Relaxed structures: amorphous SiO2/HfO2 with an oxide layer of 50% Ge and 50% Po

Each slab has the added oxide between SiO2 below and HfO2 above. Learned potentials melted, quenched and relaxed it. DFT then relaxed only its middle, for up to 12 steps.

A slab (Ge4Hf24O112Po4Si24), relaxed in r2SCAN:
168
Lattice="10.5 0 0 0 10.5 0 0 0 29" pbc="T T F"
O 6.755 5.609 5.132
O 3.919 6.022 5.122
O 9.316 6.219 5.139
O 10.026 8.776 5.138
O 8.464 3.611 5.306
O 1.366 6.71 5.304
O 8.96 0.891 5.521
Si 8.218 5.173 5.705
Si 10.4 7.28 5.706
O 2.693 2.35 5.819
Si 5.292 5.45 5.805
O 5.055 3.831 5.873
O 0.951 0.298 5.986
Si 9.948 10.167 5.988
Si 8.991 2.382 6.225
Si 2.692 6.386 6.156
O 4.995 1.237 6.513
Si 4.161 2.634 6.49
O 0.071 2.704 6.497
Si 1.38 1.749 6.584
O 3.12 7.67 7.05
O 5.299 9.043 7.124
O 2.547 5.173 7.249
O 5.401 6.365 7.172
O 8.339 5.241 7.324
O 10.437 7.407 7.337
O 9.418 9.768 7.487
Si 5.199 0.071 7.639
O 8.08 2.36 7.579
Si 4.609 7.704 7.707
O 3.86 3.095 8.012
O 1.715 1.569 8.148
O 6.625 0.3 8.347
Si 9.597 8.398 8.336
O 3.906 0.121 8.617
Si 3.162 4.442 8.577
O 8.208 7.57 8.606
Si 7.562 1.535 8.84
Si 8.342 5.941 8.765
Si 2.575 0.737 9.248
O 4.542 8.001 9.274
O 1.761 4.199 9.423
O 9.803 5.405 9.376
O 8.911 1.028 9.582
O 4.195 5.171 9.551
O 1.687 9.959 9.704
O 7.276 5.418 9.829
O 10.014 8.735 9.845
O 6.777 2.449 9.951
Si 0.391 4.551 10.248
O 3.135 1.473 10.593
O 10.268 3.07 10.736
Si 0.581 9.529 10.789
Si 4.351 8.257 10.854
Si 9.539 1.639 10.963
Si 4.188 5.481 11.159
O 3.523 6.96 11.312
O 5.678 0.643 11.403
O 10.496 0.404 11.456
Si 6.677 1.966 11.52
O 0.809 5.524 11.479
Si 7.293 5.507 11.482
O 5.82 8.284 11.476
O 3.625 9.569 11.466
Si 4.041 0.626 11.689
O 5.683 5.569 11.737
Po 7.67 8.876 11.727
O 8.092 6.931 11.835
O 8.215 1.585 11.959
O 3.369 4.372 11.978
O 0.849 8.457 11.957
O 8.004 4.406 12.356
Ge 0.916 6.819 12.63
O 5.936 2.798 12.657
O 3.708 1.287 13.122
Hf 4.183 3.353 13.429
O 2.381 6.769 13.563
O 7.501 9.162 13.644
O 10.151 6.582 13.791
O 4.855 8.181 14.314
O 5.216 4.744 14.414
Ge 3.181 7.787 14.73
Po 7.468 3.714 14.753
O 0.329 4.209 15.004
O 2.365 9.287 15.041
Si 10.106 5.654 15.145
Po 6.634 7.877 15.217
O 1.288 1.371 15.315
O 3.507 3.058 15.337
O 8.468 5.401 15.386
Po 3.099 0.716 15.59
O 8.806 2.356 15.552
O 3.209 6.571 16.001
Hf 0.062 2.7 16.27
Hf 4.328 4.719 16.284
O 6.534 9.508 16.348
O 0.23 6.494 16.357
O 6.269 3.379 16.49
O 5.856 6.278 16.553
O 2.672 0.605 17.616
O 2.622 4.818 17.607
Hf 1.802 6.723 17.558
O 10.139 3.971 17.732
O 2.83 8.495 17.804
O 5.142 1.35 17.937
O 0.139 0.769 17.994
O 0.411 8.426 18.147
O 5 4.439 18.211
Hf 6.377 10.108 18.294
Ge 6.264 2.857 18.374
Ge 1.416 9.928 18.379
Hf 6.352 6.159 18.487
O 5.629 8.141 18.462
O 7.535 1.535 18.593
O 8.225 6.688 18.746
O 7.374 4.253 18.925
O 8.106 9.62 19.124
Hf 9.322 4.621 19.38
Hf 9.298 1.004 19.494
Hf 3.717 1.238 19.52
O 2.616 6.527 19.495
Hf 9.46 8.092 19.532
Hf 3.883 8.206 19.54
Hf 3.47 4.618 19.559
O 2.61 2.852 19.652
O 2.52 9.972 19.819
O 5.248 2.76 20
O 10.399 6.283 19.995
O 5.115 10.035 19.964
O 9.997 2.825 20.06
O 5.079 6.287 20.058
O 10.407 9.883 20.12
O 3.923 1.106 21.673
O 9.173 1.111 21.67
O 3.927 4.607 21.673
O 9.176 4.612 21.672
O 3.928 8.112 21.676
O 9.18 8.104 21.673
O 1.198 1.106 21.866
O 6.447 1.107 21.869
O 1.202 4.607 21.868
O 6.451 4.608 21.867
O 1.206 8.106 21.867
O 6.454 8.105 21.869
Hf 0.084 2.857 22.154
Hf 5.333 2.857 22.157
Hf 0.086 6.357 22.157
Hf 5.337 6.356 22.157
Hf 0.086 9.855 22.153
Hf 5.334 9.855 22.158
Hf 2.669 1.105 23.255
Hf 7.918 1.107 23.255
Hf 2.669 4.604 23.257
Hf 7.921 4.607 23.256
Hf 2.672 8.105 23.258
Hf 7.923 8.105 23.257
O 3.96 2.856 23.625
O 9.211 2.859 23.623
O 3.964 6.354 23.626
O 9.214 6.356 23.628
O 3.964 9.857 23.631
O 9.213 9.859 23.621
O 1.52 2.854 23.683
O 6.77 2.858 23.684
O 1.522 6.357 23.686
O 6.774 6.356 23.686
O 1.521 9.854 23.682
O 6.772 9.855 23.683

A slab (Ge4Hf24O112Po4Si24), relaxed in r2SCAN:
168
Lattice="10.5 0 0 0 10.5 0 0 0 29" pbc="T T F"
O 9.346 1.275 5.137
O 10.116 6.56 5.122
O 10.09 9.16 5.053
O 9.196 4.045 5.268
O 2.081 8.043 5.362
Si 0.441 7.893 5.634
O 7.469 5.895 5.803
Si 9.2 10.285 5.828
Si 9.087 5.543 5.913
O 7.614 9.796 5.925
O 4.703 9.292 5.952
O 5.853 1.203 6.119
Si 9.341 2.633 6.057
O 4.55 5.86 6.109
Si 3.198 8.731 6.434
Si 6.062 10.117 6.464
O 5.995 3.833 6.58
Si 6.083 5.442 6.576
O 8.076 2.392 7.037
O 0.166 2.857 6.959
O 2.293 9.936 7.028
Si 6.465 2.39 7.062
O 10.027 10.475 7.234
Si 3.392 6.002 7.31
O 0.282 7.858 7.275
O 1.754 5.787 7.377
O 9.614 5.577 7.49
O 3.493 7.612 7.587
Si 1.002 10.329 7.928
O 6.267 6.156 8.019
Si 0.398 6.431 8.086
O 6.15 9.936 8.08
O 3.85 4.76 8.28
O 1.461 1.271 8.509
Si 0.568 2.601 8.501
O 6.029 2.026 8.579
O 1.561 3.706 9.087
Si 6.315 0.575 9.28
O 0.849 9.445 9.26
O 9.823 2.312 9.51
Si 2.989 4.24 9.547
Si 6.167 6.108 9.612
O 0.366 6.634 9.675
O 7.749 0.807 10.034
O 7.532 6.878 10.049
O 6.314 4.54 10.092
O 4.886 6.756 10.336
O 3.953 3.252 10.398
O 2.749 5.535 10.43
O 5.249 0.235 10.481
O 2.835 8.296 10.516
Si 8.999 1.598 10.713
Si 1.589 9.3 10.666
Si 5.351 3.722 11.087
Si 3.3 6.885 11.148
O 0.238 4.612 11.223
O 2.151 0.174 11.261
Si 0.382 6.208 11.278
Si 8.002 7.262 11.523
O 9.797 0.518 11.631
O 6.012 2.379 11.696
O 0.511 8.73 11.727
O 8.109 8.858 11.715
Si 5.224 0.971 11.924
O 8.882 2.774 11.885
O 9.429 6.632 11.949
O 1.432 2.475 12.229
O 1.692 6.642 12.165
Ge 10.472 3.407 12.404
O 5.106 4.695 12.371
Ge 9.591 9.475 12.423
Si 2.179 1.102 12.568
O 6.861 6.724 12.56
O 4.072 7.117 12.619
O 3.814 1.335 12.696
Si 5.36 6.208 12.91
O 5.923 0.097 13.126
O 1.685 0.448 13.96
O 10.488 3.945 14.037
O 9.646 9.082 14.107
O 5.581 5.961 14.495
Po 1.893 7.907 14.502
Po 7.01 4.19 14.621
O 5.564 2.586 14.668
Po 5.168 0.72 14.935
O 8.424 5.849 15.303
O 0.84 6.476 15.36
O 3.61 7.477 15.356
Po 7.953 7.911 15.37
O 7.031 0.343 15.619
O 8.498 3.142 15.602
Hf 10.281 4.875 15.735
Hf 1.091 0.585 15.959
O 9.652 0.811 16.071
O 1.914 9.233 16.169
Ge 8.163 1.555 16.33
O 6.225 4.448 16.395
Hf 4.668 6.059 16.354
O 3.204 4.818 16.463
O 2.254 1.927 16.596
O 6.299 7.774 16.723
O 9.297 8.051 16.751
O 0.595 4.045 17.252
O 7.432 1.985 17.832
Hf 2.495 3.59 17.877
O 4.384 10.29 18.034
O 0.723 10.443 18.051
O 4.418 2.701 18.213
O 5.109 5.377 18.168
Hf 2.418 9.07 18.281
O 7.73 9.759 18.337
O 3.94 7.694 18.436
Hf 6.24 3.666 18.518
Hf 5.872 8.884 18.486
O 1.02 7.854 18.747
Hf 9.691 8.602 18.666
O 7.925 4.833 18.896
O 2.305 2.094 19.499
Hf 4.264 1.153 19.598
Hf 7.782 0.865 19.674
O 9.448 2.009 19.703
O 2.753 4.821 19.669
Hf 4.23 6.102 19.742
O 8.881 7.223 19.715
Hf 0.636 1.036 19.77
O 6.159 7.318 19.785
O 6.13 2.095 19.936
Ge 7.513 6.168 19.921
O 2.521 10.039 20.081
O 9.549 9.989 20.184
O 5.878 10.075 20.161
O 5.853 4.791 20.296
O 0.696 0.676 21.806
O 4.207 0.67 21.81
O 7.707 0.675 21.808
O 0.691 5.923 21.803
O 4.207 5.92 21.805
O 7.695 5.926 21.806
O 0.696 3.4 21.996
O 4.199 3.394 21.994
O 7.697 3.399 21.998
O 0.702 8.65 21.992
O 4.204 8.647 21.998
O 7.703 8.648 22.003
Hf 2.448 4.513 22.284
Hf 5.948 4.517 22.289
Hf 9.445 4.518 22.287
Hf 2.453 9.766 22.289
Hf 5.955 9.766 22.292
Hf 9.452 9.77 22.29
Hf 0.697 1.933 23.388
Hf 4.2 1.932 23.389
Hf 7.699 1.932 23.389
Hf 0.699 7.183 23.383
Hf 4.201 7.18 23.386
Hf 7.701 7.18 23.39
O 2.449 5.89 23.748
O 2.449 0.641 23.756
O 5.956 0.642 23.761
O 9.452 0.642 23.763
O 2.448 3.082 23.814
O 5.945 3.083 23.818
O 9.447 3.084 23.816
O 5.95 5.89 23.762
O 9.446 5.892 23.758
O 2.449 8.33 23.814
O 5.949 8.332 23.82
O 9.455 8.333 23.816

A slab (Ge4Hf24O112Po4Si24), relaxed in r2SCAN:
168
Lattice="10.5 0 0 0 10.5 0 0 0 29" pbc="T T F"
O 8.869 8.301 5.093
O 10.175 5.834 5.215
O 6.502 7.397 5.341
O 6.655 10.052 5.344
O 0.759 0.532 5.351
O 0.396 3.266 5.396
O 6.299 2.237 5.48
O 8.28 4 5.495
O 0.887 8.255 5.655
Si 7.415 8.677 5.738
Si 10.03 7.358 5.781
Si 9.808 4.388 5.889
O 5.803 4.938 5.893
Si 6.811 3.659 6.087
Si 0.844 1.93 6.201
Si 6.358 0.833 6.325
Si 0.954 9.727 6.337
Si 6.037 6.415 6.536
O 2.39 1.992 6.764
O 4.859 0.7 7.041
O 2.43 9.941 7.005
O 7.738 0.859 7.223
O 4.779 7.23 7.178
O 9.678 7.114 7.345
O 10.222 1.77 7.401
O 7.6 8.695 7.38
O 10.159 9.803 7.359
Si 3.263 0.778 7.475
O 9.866 4.404 7.504
O 6.827 3.411 7.683
O 7.197 6.24 7.695
Si 9.21 0.554 7.87
Si 8.287 7.394 8.113
O 2.878 5.903 8.245
O 4.265 3.652 8.502
Si 3.914 7.117 8.521
O 1.559 3.764 8.911
O 3.273 8.505 8.938
Si 5.806 3.18 8.96
Si 10.48 4.193 8.972
O 3.038 0.624 9.06
Si 2.989 4.494 9.081
O 9.059 0.512 9.469
O 5.45 1.678 9.483
O 9.455 3.126 9.569
O 8.341 7.712 9.694
O 4.869 6.702 9.812
Si 3.258 9.759 9.932
O 10.387 5.417 10.024
O 6.57 3.727 10.326
Si 9.555 1.759 10.38
O 3.327 4.811 10.655
O 4.674 10.068 10.703
O 0.596 1.582 10.753
Si 4.757 1.196 10.9
O 2.086 9.544 10.998
O 0.452 7.593 11.146
Si 4.157 6.12 11.198
O 3.276 1.716 11.356
O 8.418 1.994 11.523
Si 10.296 6.159 11.457
Po 7.415 7.649 11.545
Si 7.013 2.845 11.67
O 3.073 7.216 11.667
Si 1.782 8.187 11.841
Si 1.734 1.734 11.912
O 5.805 1.775 11.992
O 8.72 6.233 11.956
O 5.355 5.849 12.246
O 1.547 3.214 12.518
O 8.459 9.044 12.565
O 0.539 5.566 12.752
O 1.18 0.707 12.995
O 7.215 3.727 13.003
O 1.455 8.371 13.399
O 3.697 10.088 13.454
Ge 1.645 4.536 13.635
O 3.247 5.115 13.887
Po 5.25 4.451 14.025
O 7.911 1.003 14.068
O 6.294 9.054 14.055
Po 9.209 2.557 14.212
Ge 7.939 9.751 14.177
Po 1.879 9.988 14.526
Ge 4.823 9.749 14.754
O 0.9 4.075 15.139
O 5.873 6.028 15.071
O 10.434 1.567 15.449
O 2.814 1.767 15.358
O 5.431 0.702 15.538
O 8.946 9.321 15.483
O 8.479 3.621 15.723
O 8.332 6.76 15.788
O 3.578 9.114 15.847
O 5.335 3.305 16.048
Si 6.797 6.694 16.245
O 0.972 8.662 16.332
Ge 4.275 1.769 16.355
Hf 1.278 2.573 16.476
O 6.12 8.047 16.773
Hf 9.628 7.955 16.833
Hf 8.89 4.33 17.512
O 10.226 5.971 17.521
O 1.179 0.841 17.619
O 6.939 5.608 17.561
O 3.491 2.839 17.662
O 3.928 0.39 17.755
O 4.104 5.55 17.81
O 6.918 0.19 17.886
Hf 2.012 9.454 17.861
O 10.39 3.097 18.006
Hf 5.366 4.072 18.055
Hf 5.437 9.416 18.169
O 7.49 3.203 18.405
O 8.528 7.847 18.555
O 3.5 8.369 18.56
O 0.576 8.334 18.773
Hf 7.124 1.413 19.37
Hf 0.421 1.536 19.43
Hf 0.236 6.528 19.409
Hf 3.907 6.626 19.4
Hf 3.573 1.61 19.473
O 5.309 2.645 19.483
Hf 7.256 6.662 19.471
O 5.721 7.904 19.524
O 9.029 0.754 19.822
O 1.957 2.692 19.837
O 8.977 5.42 19.846
O 2.024 5.808 19.838
O 1.98 0.071 19.851
O 5.424 0.126 19.943
O 5.585 5.337 19.893
O 0.244 1.366 21.553
O 3.747 1.361 21.553
O 7.252 1.365 21.557
O 0.247 6.617 21.566
O 3.749 6.612 21.562
O 7.255 6.614 21.561
O 3.752 9.334 21.747
O 0.251 4.089 21.761
O 3.747 4.085 21.751
O 7.252 4.088 21.756
O 0.251 9.336 21.753
O 7.256 9.337 21.751
Hf 2 5.203 22.049
Hf 5.5 5.202 22.042
Hf 9.002 5.206 22.05
Hf 2.002 10.451 22.033
Hf 5.503 10.452 22.036
Hf 9.003 10.456 22.039
Hf 0.249 2.614 23.143
Hf 3.748 2.614 23.139
Hf 7.25 2.616 23.143
Hf 0.252 7.87 23.148
Hf 3.753 7.868 23.143
Hf 7.254 7.868 23.144
O 1.997 1.321 23.504
O 5.499 1.321 23.509
O 8.999 1.323 23.514
O 2.002 6.575 23.519
O 5.505 6.572 23.514
O 9.001 6.576 23.523
O 2.001 3.762 23.576
O 5.496 3.763 23.566
O 8.999 3.765 23.576
O 2.005 9.017 23.567
O 5.503 9.014 23.565
O 9.003 9.019 23.571

A slab (Ge4Hf24O112Po4Si24), relaxed in r2SCAN:
168
Lattice="10.5 0 0 0 10.5 0 0 0 29" pbc="T T F"
O 4.819 0.511 5.107
O 2.461 5.691 5.27
O 5.513 8.206 5.259
O 10.147 10.12 5.347
O 2.208 0.648 5.435
O 5.112 5.533 5.447
O 7.657 6.452 5.412
O 1.726 8.403 5.374
O 7.354 10.024 5.375
O 3.628 3.132 5.461
O 10.402 6.494 5.641
Si 5.764 9.775 5.702
Si 3.611 1.467 5.783
Si 3.704 4.766 5.873
Si 6.106 6.777 5.851
Si 1.471 6.856 5.908
Si 1.202 9.896 5.853
Si 8.765 9.824 6.191
Si 8.962 6.721 6.383
O 8.879 8.307 6.787
O 5.441 9.821 7.309
O 8.666 0.412 7.381
O 3.866 1.414 7.384
O 8.414 3.063 7.529
O 3.632 4.993 7.494
O 1.766 6.825 7.517
O 6.324 6.992 7.456
O 1.096 9.805 7.458
O 8.94 5.704 7.662
Si 5.03 0.634 8.201
Si 7.987 1.631 8.178
O 6.371 1.542 8.251
Si 3.048 6.274 8.339
Si 8.961 4.293 8.459
O 4.09 7.516 8.537
O 0.04 3.918 8.819
Si 5.657 7.401 8.785
Si 1.148 10.316 9.008
O 0.934 1.431 9.07
O 6.525 8.639 9.327
O 2.584 9.676 9.449
O 8.363 1.333 9.703
O 5.86 6.122 9.721
O 5.02 0.247 9.805
O 8.033 4.555 9.819
Si 0.542 2.786 9.908
O 2.848 5.779 9.871
O 0.177 9.737 10.192
Si 5.826 9.499 10.488
Si 6.913 5.358 10.7
O 1.828 3.131 10.821
Si 3.08 9.234 10.914
O 4.568 8.588 10.973
O 9.899 2.679 11.064
Si 8.608 1.709 11.251
O 5.765 4.528 11.504
O 7.413 6.608 11.639
Po 4.178 5.917 11.701
O 6.89 9.409 11.677
Si 10.116 9.668 11.721
O 9.285 8.298 11.819
O 2.31 8.167 11.931
O 2.889 10.479 11.939
O 9.144 0.408 12.043
O 7.311 2.188 12.04
Si 7.743 8.088 12.226
Si 1.969 3.434 12.392
O 3.126 4.53 12.6
Si 2.179 9.463 13.049
O 0.588 9.732 13.032
O 0.671 4.086 13.143
O 2.458 2.193 13.338
O 4.966 6.15 13.749
O 5.186 0.626 13.82
O 7.477 8.187 13.81
O 7.103 4.063 14.004
Po 6.792 2.033 14.121
O 2.926 9.36 14.424
O 4.824 3.284 14.661
Si 0.71 4.459 14.719
Ge 5.725 4.926 14.678
Ge 3.169 2.671 14.871
O 0.717 6.049 14.973
O 9.905 3.832 15.437
O 2.085 3.928 15.458
Po 8.112 9.132 15.497
Po 4.524 10.264 15.596
O 8.999 7.403 15.848
O 3.303 1.368 16.012
O 6.219 0.999 16.14
O 6.118 5.185 16.323
Ge 0.121 6.982 16.31
O 6.46 8.525 16.327
O 0.535 1.45 16.593
O 1.114 8.33 16.594
Ge 9.817 2.655 16.719
O 8.143 2.408 17.008
O 10.468 6.173 17.906
O 8.005 10.038 18.016
Hf 6.711 1.342 18.138
O 2.764 10.174 18.147
O 2.63 3.162 18.232
O 7.827 6.73 18.208
O 5.406 10.165 18.209
O 5.641 3.143 18.252
O 10.455 3.36 18.251
Hf 6.498 5.138 18.256
O 5.274 6.786 18.32
Hf 1.558 1.307 18.406
O 2.509 6.597 18.377
Hf 6.694 8.415 18.501
Hf 1.618 8.52 18.545
O 0.26 10.119 18.515
Hf 1.587 4.835 18.678
O 8.21 4.689 19.481
O 8.262 1.508 19.595
Hf 4.21 3.106 19.719
Hf 9.254 6.593 19.651
Hf 9.252 10.181 19.724
Hf 4.173 10.208 19.8
O 3.091 1.412 19.925
Hf 4.024 6.651 19.866
O 8.306 8.409 19.92
Hf 9.329 3.14 19.977
O 3.111 8.465 19.991
O 5.6 1.38 20.137
O 0.3 1.525 20.144
O 3.067 4.827 20.057
O 5.526 4.945 20.133
O 0.296 8.085 20.059
O 0.223 4.929 20.2
O 5.59 8.471 20.214
O 2.051 3.144 21.777
O 7.303 3.145 21.795
O 2.046 6.643 21.776
O 7.299 6.648 21.794
O 2.052 10.157 21.778
O 7.307 10.154 21.795
O 4.778 3.147 21.987
O 10.021 3.144 21.981
O 4.773 6.648 21.98
O 10.018 6.643 21.977
O 4.779 10.149 21.986
O 10.024 10.146 21.982
Hf 0.639 1.396 22.263
Hf 5.893 1.398 22.28
Hf 0.635 4.894 22.26
Hf 5.889 4.897 22.277
Hf 0.633 8.395 22.259
Hf 5.888 8.398 22.277
Hf 3.298 3.146 23.367
Hf 8.555 3.142 23.377
Hf 3.297 6.646 23.365
Hf 8.553 6.643 23.376
Hf 3.301 10.149 23.366
Hf 8.558 10.145 23.378
O 2.007 1.401 23.738
O 2.004 4.898 23.734
O 2.004 8.398 23.728
O 4.447 1.396 23.799
O 7.262 1.397 23.756
O 9.705 1.393 23.798
O 4.444 4.899 23.795
O 7.257 4.896 23.751
O 9.7 4.893 23.795
O 4.443 8.397 23.796
O 7.258 8.397 23.751
O 9.701 8.391 23.793

A slab (Ge4Hf24O112Po4Si24), relaxed in r2SCAN:
168
Lattice="10.5 0 0 0 10.5 0 0 0 29" pbc="T T F"
O 3.666 2.724 5.129
O 3.032 5.545 5.053
O 1.016 7.548 5.087
O 10.329 9.98 5.278
O 8.821 7.913 5.354
O 4.324 0.111 5.514
O 6.169 8.656 5.478
O 1.853 0.997 5.66
O 6.963 6.157 5.718
Si 2.386 6.914 5.734
O 3.54 8.05 5.715
O 9.912 2.078 5.774
Si 3.625 4.202 5.819
Si 10.304 8.427 5.756
Si 3.38 1.358 5.981
Si 7.364 7.682 6.021
Si 0.332 0.782 6.096
Si 4.714 9.126 6.059
O 7.902 3.769 6.206
O 5.187 4.408 6.186
O 10.488 4.592 6.498
Si 9.413 3.357 6.641
Si 6.7 4.818 6.563
O 7.119 0.981 6.705
O 2.556 3.998 7.042
O 1.871 6.428 7.218
O 10.494 8.426 7.386
Si 1.29 4.928 7.454
O 3.558 1.579 7.588
O 7.48 7.823 7.621
O 0.295 0.471 7.7
O 4.841 9.188 7.66
O 9.469 2.91 8.202
O 6.757 5.049 8.175
Ge 7.196 0.947 8.33
Si 10.331 9.633 8.475
O 8.748 9.87 8.695
O 4.723 3.605 8.802
Si 3.422 2.482 8.906
O 0.709 4.854 8.936
Si 4.65 8.381 9.098
Si 7.483 8.66 9.095
O 1.764 2.639 9.193
Si 0.247 3.321 9.231
Si 6.236 3.895 9.249
O 7.015 2.447 9.312
O 3.705 7.018 9.425
O 6.644 10.233 9.495
O 6.079 7.91 9.646
O 0.795 9.489 9.753
O 3.847 9.396 10.086
O 3.817 1.582 10.206
O 8.494 8.07 10.304
O 10.023 3.369 10.638
O 6.295 4.353 10.838
Si 3.747 0.202 11.042
Si 0.767 10.097 11.258
O 10.414 0.941 11.356
Po 2.985 7.024 11.384
O 1.982 5.253 11.593
Si 8.862 8.484 11.814
O 2.28 10.391 11.757
Po 6.959 0.946 11.856
Si 10.043 2.419 11.936
O 10.451 8.923 12.049
O 4.951 0.207 12.087
O 4.722 6.335 12.212
O 7.921 9.721 12.31
O 8.579 2.351 12.55
Po 5.824 4.758 12.746
O 0.822 3.007 12.791
O 8.634 7.221 12.789
Si 1.252 4.58 12.932
O 4.336 3.433 13.053
O 10.348 5.312 13.21
O 3.117 8.005 13.646
O 6.694 1.124 13.825
Si 9.519 6.494 13.945
O 2.347 4.769 14.119
O 5.858 8.831 14.14
Si 3.55 3.722 14.558
O 0.131 7.441 14.614
Si 4.429 8.26 14.616
Ge 6.783 10.192 14.804
O 8.484 5.986 15.063
O 2.74 2.474 15.189
Hf 1.65 8.477 15.224
O 8.354 9.749 15.342
O 4.774 4.413 15.371
O 3.651 9.537 15.419
O 0.78 10.224 15.429
O 4.539 7.035 15.619
O 5.963 0.43 16.192
Hf 1.436 1.414 16.374
O 9.918 1.648 16.674
Ge 4.435 10.401 16.742
O 6.826 7.533 16.895
Hf 5.353 5.765 16.968
Hf 8.625 6.427 17.009
O 1.916 7.982 17.037
Hf 9.42 10.098 16.956
O 3.249 1.019 17.349
O 9.907 4.988 17.407
O 9.738 8.112 17.481
O 7.127 5.106 17.757
O 7.764 2.528 17.984
O 1.342 2.724 17.998
O 0.819 10.34 17.978
O 4.023 4.622 18.063
O 4.711 9.383 18.109
Hf 9.705 3.204 18.155
O 7.804 10.127 18.311
Hf 6.569 8.303 18.714
Hf 3.285 2.804 18.775
O 5.116 6.85 18.785
Hf 1.048 8.186 18.834
O 5.05 1.633 19.172
O 7.882 6.893 19.387
Po 7.393 1.331 19.498
O 2.145 6.722 19.571
O 9.583 1.627 19.672
Ge 7.506 5.176 19.747
Hf 3.779 5.732 19.84
Hf 4.103 10.45 19.82
Hf 0.706 0.511 19.901
O 8.964 4.186 19.924
O 2.571 1.368 20.026
O 10.149 9.258 20.044
O 2.369 9.351 20.09
O 2.761 4.016 20.239
O 5.984 4.445 20.236
O 5.883 9.456 20.294
O 0.714 0.124 21.893
O 4.221 0.126 21.888
O 7.724 0.12 21.897
O 0.71 5.372 21.893
O 4.219 5.371 21.889
O 7.716 5.37 21.893
O 0.714 2.847 22.082
O 4.217 2.85 22.082
O 7.715 2.843 22.082
O 0.718 8.099 22.085
O 4.222 8.101 22.073
O 7.724 8.096 22.084
Hf 2.465 3.967 22.375
Hf 5.968 3.967 22.376
Hf 9.463 3.966 22.375
Hf 2.471 9.219 22.371
Hf 5.975 9.219 22.371
Hf 9.471 9.219 22.382
Hf 0.717 1.383 23.474
Hf 4.218 1.384 23.471
Hf 7.717 1.382 23.478
Hf 0.715 6.633 23.474
Hf 4.218 6.636 23.466
Hf 7.717 6.631 23.475
O 2.473 0.095 23.839
O 5.969 0.095 23.841
O 2.466 5.347 23.839
O 5.968 5.345 23.845
O 9.465 5.342 23.845
O 9.472 0.094 23.854
O 2.466 2.535 23.902
O 5.966 2.536 23.906
O 9.465 2.534 23.902
O 2.472 7.786 23.896
O 5.966 7.787 23.897
O 9.468 7.784 23.91
